Relaxed structures from a DFT study of CoCp2 adsorbed on hydroxylated monoclinic HfO2(-111), with 2.3 terminal OH, 2.3 bridging OH and 2.3 H2O per nm²

They can include metastable forms and reference structures, such as a clean host or a free molecule. Learned potentials proposed many of the starting structures, and made any amorphous part.

A slab (C10CoH34Hf36O84, net moment 1 μB), relaxed in r2SCAN+rVV10 with the first 54 atoms held:
165
Lattice="11.8704 0 0 -4.9449 11.0328 0 0 0 32" pbc="T T F"
H 5.781 0.335 5.001
H 0.175 4.016 5.002
H 6.436 7.677 5
H 2.74 1.61 5.149
H 3.403 8.965 5.148
O 3.085 2.509 5.249
H 2.27 3.106 5.204
H 9.008 5.277 5.155
O -2.521 6.178 5.25
H 8.532 6.772 5.204
O 3.746 9.864 5.249
H 2.93 10.46 5.204
O 6.57 0.337 5.549
O 7.226 7.679 5.548
O 0.965 4.016 5.55
H 7.351 2.435 5.778
H 1.745 6.111 5.779
H -3.86 9.795 5.774
O 7.866 3.129 6.224
O 2.26 6.805 6.224
O -3.345 10.486 6.223
O 10.631 0.476 6.784
O 5.026 4.154 6.785
O -0.58 7.831 6.784
O 4.208 0.469 6.934
O -1.397 4.146 6.936
O 4.867 7.824 6.936
Hf 9.511 2.274 7.338
Hf 3.906 5.952 7.338
Hf -1.699 9.63 7.337
Hf 3.778 2.548 7.42
Hf -1.828 6.225 7.42
Hf 4.438 9.903 7.42
O 8.237 0.675 7.487
O 2.632 4.353 7.487
O -2.974 8.031 7.483
Hf 6.253 0.118 7.598
O 1.75 1.951 7.561
Hf 0.649 3.796 7.598
O 8.016 5.628 7.565
Hf 6.913 7.473 7.598
O 2.41 9.307 7.561
Hf 0.501 0.396 7.899
Hf 6.766 4.074 7.9
Hf 1.161 7.751 7.899
O 5.815 2.093 8.199
O 0.21 5.771 8.199
O 6.476 9.449 8.198
O -0.583 2.231 8.48
O 5.682 5.909 8.48
O 0.077 9.586 8.479
O 8.479 3.11 8.806
O 2.873 6.789 8.806
O -2.731 10.466 8.805
O 3.738 2.846 9.46
O -1.867 6.521 9.458
O 4.397 10.2 9.459
O 6.619 0.161 9.84
O 1.012 3.841 9.841
O 7.278 7.514 9.838
O 0.204 0.295 10.023
O 6.471 3.968 10.022
O 0.864 7.645 10.021
Hf 5.462 1.995 10.36
Hf -0.142 5.669 10.357
Hf 6.121 9.35 10.358
O 4.207 0.415 10.608
Hf -0.268 2.297 10.64
O -1.399 4.09 10.61
Hf 5.999 5.967 10.616
O 4.866 7.767 10.608
Hf 0.395 9.645 10.615
O 9.646 1.68 10.817
Hf 8.515 3.482 10.814
O 4.039 5.361 10.807
Hf 2.903 7.16 10.81
O -1.565 9.038 10.806
Hf -2.703 10.843 10.806
Hf 8.393 0.097 11.037
Hf 2.787 3.78 11.039
Hf -2.818 7.459 11.032
O 1.77 1.809 11.392
O 8.037 5.477 11.395
O 2.433 9.154 11.394
O 7.236 1.939 11.575
O 1.623 5.613 11.579
O -3.98 9.297 11.566
O 4.519 2.936 11.939
O -1.087 6.604 11.937
O 5.173 10.277 11.939
O 6.01 6.306 12.631
O 0.41 9.984 12.626
O -0.26 2.64 12.661
O 3.229 7.21 12.943
O -2.376 10.892 12.934
O 8.845 3.541 12.965
O 2.439 3.677 13.189
O -3.178 7.365 13.167
O 3.088 11.019 13.181
Hf 1.48 1.694 13.515
Hf 7.745 5.377 13.514
Hf 2.141 9.051 13.522
Hf 7.601 1.954 13.796
Hf 1.988 5.638 13.809
Hf -3.619 9.32 13.793
O 0.237 0.128 13.868
O 5.607 1.408 13.872
O 6.512 3.811 13.894
O 0.898 7.491 13.856
O 6.267 8.757 13.903
Hf 4.475 3.216 13.971
O 0.003 5.086 13.956
Hf -1.135 6.912 13.957
Hf 5.128 10.572 13.972
Hf 4.99 7.17 14.098
Hf -0.611 10.855 14.087
Hf -1.283 3.497 14.18
O 9.637 1.591 14.475
O 4.034 5.292 14.496
O -1.578 8.978 14.481
O 3.232 1.62 14.63
O -2.39 5.353 14.601
O 3.879 8.97 14.636
O 0.469 2.619 15.174
O 6.664 6.342 15.205
O 1.042 10.011 15.194
H 0.981 3.306 15.629
H 7.17 7.08 15.595
H 1.559 10.729 15.61
O 7.237 1.601 15.824
O -3.941 9.032 15.847
O 1.681 5.45 15.877
H 5.971 2.572 16.176
O 5.179 3.203 16.167
H 5.569 4.086 16.239
H 0.41 6.425 16.192
O -0.424 6.996 16.164
H -0.102 7.909 16.198
H 6.628 9.989 16.197
O 5.804 10.568 16.165
H 11.061 0.444 16.28
H 8.016 1.643 16.39
H 2.492 5.462 16.392
H -3.131 9.034 16.365
H -0.845 4.537 16.547
C -1.56 3.839 16.967
H 8.438 5.051 16.975
C 8.975 4.185 17.332
H -0.242 2.219 17.771
C 10.656 2.689 17.75
C 8.452 3.16 18.186
C 9.486 2.221 18.426
H 7.445 3.113 18.572
H 9.42 1.334 19.037
H 0.023 6.265 18.969
Co -1.827 4.115 19.087
H -2.553 6.781 19.526
C -0.598 5.721 19.663
C -1.964 5.976 19.939
H 0.698 4.018 20.297
C -0.257 4.52 20.342
C 9.439 4.999 20.89
C -1.376 4.11 21.148
H 8.44 4.943 21.294
H -1.41 3.24 21.785

A slab (C10CoH34Hf36O84, net moment 1 μB), relaxed in r2SCAN+rVV10 with the first 54 atoms held:
165
Lattice="11.8704 0 0 -4.9449 11.0328 0 0 0 32" pbc="T T F"
H 5.781 0.335 5.001
H 0.175 4.016 5.002
H 6.436 7.677 5
H 2.74 1.61 5.149
H 3.403 8.965 5.148
O 3.085 2.509 5.249
H 2.27 3.106 5.204
H 9.008 5.277 5.155
O -2.521 6.178 5.25
H 8.532 6.772 5.204
O 3.746 9.864 5.249
H 2.93 10.46 5.204
O 6.57 0.337 5.549
O 7.226 7.679 5.548
O 0.965 4.016 5.55
H 7.351 2.435 5.778
H 1.745 6.111 5.779
H -3.86 9.795 5.774
O 7.866 3.129 6.224
O 2.26 6.805 6.224
O -3.345 10.486 6.223
O 10.631 0.476 6.784
O 5.026 4.154 6.785
O -0.58 7.831 6.784
O 4.208 0.469 6.934
O -1.397 4.146 6.936
O 4.867 7.824 6.936
Hf 9.511 2.274 7.338
Hf 3.906 5.952 7.338
Hf -1.699 9.63 7.337
Hf 3.778 2.548 7.42
Hf -1.828 6.225 7.42
Hf 4.438 9.903 7.42
O 8.237 0.675 7.487
O 2.632 4.353 7.487
O -2.974 8.031 7.483
Hf 6.253 0.118 7.598
O 1.75 1.951 7.561
Hf 0.649 3.796 7.598
O 8.016 5.628 7.565
Hf 6.913 7.473 7.598
O 2.41 9.307 7.561
Hf 0.501 0.396 7.899
Hf 6.766 4.074 7.9
Hf 1.161 7.751 7.899
O 5.815 2.093 8.199
O 0.21 5.771 8.199
O 6.476 9.449 8.198
O -0.583 2.231 8.48
O 5.682 5.909 8.48
O 0.077 9.586 8.479
O 8.479 3.11 8.806
O 2.873 6.789 8.806
O -2.731 10.466 8.805
O 3.742 2.85 9.457
O -1.865 6.53 9.456
O 4.4 10.21 9.461
O 6.619 0.164 9.841
O 1.016 3.836 9.837
O 7.279 7.522 9.838
O 0.206 0.292 10.022
O 6.467 3.967 10.021
O 0.864 7.653 10.024
Hf 5.466 1.992 10.357
Hf -0.143 5.671 10.356
Hf 6.121 9.353 10.358
O 4.205 0.412 10.591
Hf -0.264 2.292 10.617
O -1.399 4.09 10.598
Hf 6 5.97 10.614
O 4.863 7.772 10.59
Hf 0.392 9.657 10.642
O 9.648 1.683 10.816
Hf 8.509 3.482 10.809
O 4.045 5.36 10.824
Hf 2.902 7.17 10.804
O -1.561 9.039 10.832
Hf -2.694 10.842 10.814
Hf 8.39 0.106 11.043
Hf 2.789 3.776 11.032
Hf -2.818 7.455 11.033
O 1.772 1.802 11.393
O 8.04 5.479 11.382
O 2.426 9.171 11.392
O 7.231 1.935 11.576
O 1.629 5.618 11.561
O -3.974 9.301 11.576
O 4.504 2.889 11.944
O -1.1 6.59 11.933
O 5.172 10.281 11.942
O -0.241 2.645 12.63
O 6.033 6.354 12.614
O 0.416 10.044 12.667
O 8.849 3.544 12.941
O 3.235 7.235 12.926
O -2.353 10.915 12.968
O 8.041 0.011 13.201
O 2.432 3.687 13.172
O -3.184 7.343 13.173
Hf 1.491 1.707 13.518
Hf 7.753 5.382 13.506
Hf 2.142 9.06 13.514
O 6.485 3.832 13.736
Hf 7.607 1.984 13.815
Hf 1.99 5.651 13.778
O 0.895 7.485 13.809
Hf -3.605 9.318 13.784
O 0.252 0.141 13.878
O 0.01 5.083 13.91
O 6.274 8.773 13.902
O 5.636 1.424 14.049
Hf 4.481 3.247 13.962
Hf -1.135 6.9 13.96
Hf 5.138 10.582 13.972
Hf -1.265 3.501 14.098
Hf 4.993 7.193 14.076
Hf -0.612 10.866 14.196
O 4.03 5.319 14.449
O -1.579 8.944 14.438
O 9.661 1.608 14.472
O 3.222 1.678 14.634
O 9.487 5.305 14.636
O 3.884 8.985 14.637
O 0.394 2.655 15.208
O 6.629 6.307 15.194
O 1.062 9.896 15.189
H 0.912 3.37 15.62
H 7.149 7.006 15.629
O 1.686 5.392 15.837
O -3.947 9.015 15.834
O 7.416 2.161 15.875
H 1.531 10.416 15.851
O 5.259 3.529 16.116
H 5.521 4.463 16.076
O -0.4 6.947 16.135
H 11.158 0.456 16.228
H 6.135 3.013 16.167
H 0.399 6.33 16.171
H -0.023 7.84 16.188
H 6.633 9.981 16.196
O 5.838 10.599 16.168
H 8.228 2.137 16.385
H 2.494 5.399 16.358
H -3.142 8.989 16.355
H 2.573 0.029 16.542
C -1.413 10.824 16.981
H 4.5 1.795 17.077
C 4.513 0.754 17.351
H -1.643 8.694 17.694
C -1.083 9.618 17.689
C 5.531 0.098 18.122
C 0.194 9.785 18.309
H 6.429 0.566 18.496
H 0.731 9.029 18.861
Co 3.705 0.039 19.108
H 1.057 1.103 19.185
C 1.887 0.835 19.82
H 3.134 2.682 19.845
C 2.992 1.658 20.153
H -3.411 9.703 20.234
C -2.791 10.579 20.357
C 3.879 0.911 21.009
C -1.586 10.647 21.142
H 4.802 1.279 21.43
H -1.139 9.827 21.682

A slab (C10CoH34Hf36O84, net moment 1 μB), relaxed in r2SCAN+rVV10 with the first 54 atoms held:
165
Lattice="11.8704 0 0 -4.9449 11.0328 0 0 0 32" pbc="T T F"
H 5.781 0.335 5.001
H 0.175 4.016 5.002
H 6.436 7.677 5
H 2.74 1.61 5.149
H 3.403 8.965 5.148
O 3.085 2.509 5.249
H 2.27 3.106 5.204
H 9.008 5.277 5.155
O -2.521 6.178 5.25
H 8.532 6.772 5.204
O 3.746 9.864 5.249
H 2.93 10.46 5.204
O 6.57 0.337 5.549
O 7.226 7.679 5.548
O 0.965 4.016 5.55
H 7.351 2.435 5.778
H 1.745 6.111 5.779
H -3.86 9.795 5.774
O 7.866 3.129 6.224
O 2.26 6.805 6.224
O -3.345 10.486 6.223
O 10.631 0.476 6.784
O 5.026 4.154 6.785
O -0.58 7.831 6.784
O 4.208 0.469 6.934
O -1.397 4.146 6.936
O 4.867 7.824 6.936
Hf 9.511 2.274 7.338
Hf 3.906 5.952 7.338
Hf -1.699 9.63 7.337
Hf 3.778 2.548 7.42
Hf -1.828 6.225 7.42
Hf 4.438 9.903 7.42
O 8.237 0.675 7.487
O 2.632 4.353 7.487
O -2.974 8.031 7.483
Hf 6.253 0.118 7.598
O 1.75 1.951 7.561
Hf 0.649 3.796 7.598
O 8.016 5.628 7.565
Hf 6.913 7.473 7.598
O 2.41 9.307 7.561
Hf 0.501 0.396 7.899
Hf 6.766 4.074 7.9
Hf 1.161 7.751 7.899
O 5.815 2.093 8.199
O 0.21 5.771 8.199
O 6.476 9.449 8.198
O -0.583 2.231 8.48
O 5.682 5.909 8.48
O 0.077 9.586 8.479
O 8.479 3.11 8.806
O 2.873 6.789 8.806
O -2.731 10.466 8.805
O 3.74 2.855 9.461
O -1.863 6.529 9.457
O 4.401 10.207 9.456
O 6.619 0.167 9.838
O 1.014 3.842 9.841
O 7.281 7.514 9.837
O 0.204 0.298 10.024
O 6.471 3.97 10.022
O 0.862 7.645 10.021
Hf 5.46 1.998 10.358
Hf -0.139 5.67 10.357
Hf 6.123 9.349 10.356
O 4.202 0.417 10.589
Hf -0.268 2.302 10.642
O -1.4 4.089 10.59
Hf 6.001 5.969 10.617
O 4.866 7.767 10.598
Hf 0.395 9.648 10.613
O 9.65 1.684 10.832
Hf 8.517 3.487 10.814
O 4.043 5.361 10.816
Hf 2.904 7.16 10.809
O -1.56 9.037 10.824
Hf -2.703 10.847 10.804
Hf 8.392 0.1 11.033
Hf 2.785 3.784 11.043
Hf -2.816 7.454 11.033
O 1.766 1.816 11.391
O 8.038 5.48 11.393
O 2.436 9.157 11.382
O 7.236 1.946 11.576
O 1.626 5.613 11.576
O -3.976 9.295 11.562
O 4.512 2.926 11.943
O -1.102 6.566 11.944
O 5.166 10.267 11.933
O 6.025 6.324 12.63
O 0.429 10.033 12.614
O -0.243 2.691 12.666
O 3.244 7.222 12.941
O -2.37 10.913 12.925
O 8.858 3.56 12.968
O 2.436 3.689 13.202
O -3.172 7.365 13.173
O 3.082 11.022 13.173
Hf 1.483 1.705 13.514
Hf 7.757 5.385 13.518
Hf 2.148 9.06 13.505
O 0.879 7.51 13.734
O 0.235 0.13 13.807
Hf 7.605 1.964 13.784
Hf 2.003 5.663 13.815
Hf -3.615 9.329 13.778
O 5.614 1.419 13.902
O 6.517 3.819 13.877
O 6.276 8.761 13.911
Hf 4.478 3.227 13.972
Hf -1.124 6.925 13.963
Hf 5.131 10.579 13.96
O 0.032 5.102 14.051
Hf 5.001 7.179 14.098
Hf -0.611 10.871 14.076
Hf -1.272 3.51 14.195
O 9.632 1.589 14.437
O -1.575 8.997 14.448
O 4.056 5.286 14.473
O 3.224 1.63 14.637
O -2.383 5.355 14.634
O 3.882 8.983 14.636
O 0.401 2.538 15.188
O 6.66 6.333 15.209
O 1.024 9.984 15.193
H 7.178 7.048 15.62
H 1.545 10.684 15.629
O 7.265 1.66 15.833
O -3.918 9.075 15.838
H 0.869 3.055 15.854
O 1.813 5.847 15.874
O -0.346 7.208 16.116
H -0.087 8.143 16.077
O 5.864 10.628 16.135
H 11.182 0.489 16.192
H 5.974 2.625 16.196
O 5.178 3.243 16.168
H 5.552 4.134 16.23
H 0.533 6.696 16.166
H 6.665 10.013 16.172
H 8.072 1.634 16.352
H 2.625 5.824 16.385
H -3.111 9.083 16.359
H 8.839 3.714 16.551
C 9.797 3.466 16.988
H -1.076 5.456 17.063
C -1.075 4.416 17.343
H 9.541 1.344 17.717
C 10.115 2.26 17.7
C -0.062 3.751 18.112
C -0.472 2.412 18.31
H 0.845 4.207 18.477
H 0.057 1.652 18.864
Co 9.989 3.728 19.111
H 7.404 4.932 19.187
C 8.212 4.611 19.825
H -2.31 6.388 19.873
H 7.739 2.467 20.215
C 9.361 5.369 20.171
C 8.406 3.306 20.348
C -1.67 4.569 21.025
C 9.612 3.298 21.135
H -0.731 4.881 21.454
H 10.013 2.45 21.667

A slab (C10CoH34Hf36O84, net moment 1 μB), relaxed in r2SCAN+rVV10 with the first 54 atoms held:
165
Lattice="11.8704 0 0 -4.9449 11.0328 0 0 0 32" pbc="T T F"
H 5.781 0.335 5.001
H 0.175 4.016 5.002
H 6.436 7.677 5
H 2.74 1.61 5.149
H 3.403 8.965 5.148
O 3.085 2.509 5.249
H 2.27 3.106 5.204
H 9.008 5.277 5.155
O -2.521 6.178 5.25
H 8.532 6.772 5.204
O 3.746 9.864 5.249
H 2.93 10.46 5.204
O 6.57 0.337 5.549
O 7.226 7.679 5.548
O 0.965 4.016 5.55
H 7.351 2.435 5.778
H 1.745 6.111 5.779
H -3.86 9.795 5.774
O 7.866 3.129 6.224
O 2.26 6.805 6.224
O -3.345 10.486 6.223
O 10.631 0.476 6.784
O 5.026 4.154 6.785
O -0.58 7.831 6.784
O 4.208 0.469 6.934
O -1.397 4.146 6.936
O 4.867 7.824 6.936
Hf 9.511 2.274 7.338
Hf 3.906 5.952 7.338
Hf -1.699 9.63 7.337
Hf 3.778 2.548 7.42
Hf -1.828 6.225 7.42
Hf 4.438 9.903 7.42
O 8.237 0.675 7.487
O 2.632 4.353 7.487
O -2.974 8.031 7.483
Hf 6.253 0.118 7.598
O 1.75 1.951 7.561
Hf 0.649 3.796 7.598
O 8.016 5.628 7.565
Hf 6.913 7.473 7.598
O 2.41 9.307 7.561
Hf 0.501 0.396 7.899
Hf 6.766 4.074 7.9
Hf 1.161 7.751 7.899
O 5.815 2.093 8.199
O 0.21 5.771 8.199
O 6.476 9.449 8.198
O -0.583 2.231 8.48
O 5.682 5.909 8.48
O 0.077 9.586 8.479
O 8.479 3.11 8.806
O 2.873 6.789 8.806
O -2.731 10.466 8.805
O 3.74 2.851 9.456
O -1.865 6.533 9.461
O 4.402 10.204 9.457
O 6.621 0.158 9.837
O 1.014 3.844 9.838
O 7.279 7.52 9.841
O 0.202 0.289 10.021
O 6.469 3.975 10.025
O 0.866 7.647 10.022
Hf 5.462 1.993 10.356
Hf -0.145 5.676 10.358
Hf 6.127 9.347 10.357
O 4.206 0.412 10.598
Hf -0.265 2.292 10.613
O -1.403 4.095 10.59
Hf 5.997 5.98 10.643
O 4.865 7.767 10.592
Hf 0.396 9.646 10.617
O 9.65 1.682 10.824
Hf 8.507 3.492 10.804
O 4.044 5.361 10.831
Hf 2.912 7.165 10.814
O -1.563 9.039 10.816
Hf -2.702 10.837 10.809
Hf 8.395 0.098 11.032
Hf 2.787 3.777 11.033
Hf -2.82 7.461 11.044
O 1.775 1.802 11.382
O 8.031 5.494 11.392
O 2.433 9.157 11.393
O 7.234 1.94 11.561
O 1.631 5.623 11.576
O -3.979 9.291 11.576
O 4.506 2.912 11.933
O -1.093 6.604 11.943
O 5.164 10.245 11.944
O -0.232 2.676 12.614
O 0.419 10 12.63
O 6.021 6.366 12.668
O 8.84 3.557 12.926
O -2.361 10.899 12.941
O 3.253 7.237 12.969
O 8.038 0.009 13.172
O 2.421 3.666 13.173
O -3.169 7.366 13.202
Hf 1.487 1.704 13.506
Hf 7.747 5.382 13.514
Hf 2.151 9.062 13.518
O 0.22 0.154 13.737
Hf 7.596 1.973 13.777
O 6.501 3.807 13.81
Hf 2 5.64 13.784
Hf -3.603 9.339 13.816
O 5.615 1.405 13.909
O 0.008 5.096 13.901
O 0.912 7.496 13.878
Hf 4.47 3.222 13.96
Hf -1.127 6.904 13.972
O 6.296 8.779 14.048
Hf 5.141 10.602 13.962
Hf -1.272 3.515 14.076
Hf -0.605 10.856 14.098
Hf 4.993 7.188 14.197
O 9.635 1.641 14.449
O 4.026 5.265 14.437
O -1.55 8.964 14.473
O 3.222 1.627 14.636
O 9.49 5.307 14.637
O 3.882 9.034 14.633
O 0.364 2.629 15.194
O 6.668 6.218 15.19
O 1.055 10.011 15.208
H 0.884 3.329 15.629
H 1.573 10.727 15.618
O 7.29 1.71 15.836
O 1.658 5.337 15.834
H 7.138 6.741 15.849
O -3.796 9.513 15.875
H 11.126 0.784 16.077
O 5.207 3.269 16.135
O 5.918 10.883 16.117
H 6.005 2.651 16.171
H 5.585 4.161 16.186
H 0.368 6.303 16.195
O -0.428 6.92 16.168
H -0.053 7.811 16.229
H 6.794 10.367 16.168
H 8.099 1.717 16.357
H 2.462 5.311 16.356
H -2.983 9.492 16.385
H 3.234 7.383 16.533
C 4.192 7.146 16.974
H 5.157 9.151 17.081
C 5.169 8.11 17.353
H 3.961 5.014 17.683
C 4.519 5.939 17.683
C 6.184 7.454 18.129
C 5.792 6.108 18.312
H 7.079 7.922 18.509
H 6.326 5.352 18.866
Co 4.351 7.391 19.104
H 1.738 8.538 19.152
C 2.544 8.227 19.798
H 3.851 10.033 19.887
H 2.114 6.069 20.158
C 3.67 9.007 20.17
C 2.758 6.922 20.311
C 4.513 8.218 21.03
C 3.952 6.933 21.117
H 5.438 8.546 21.478
H 4.362 6.088 21.647
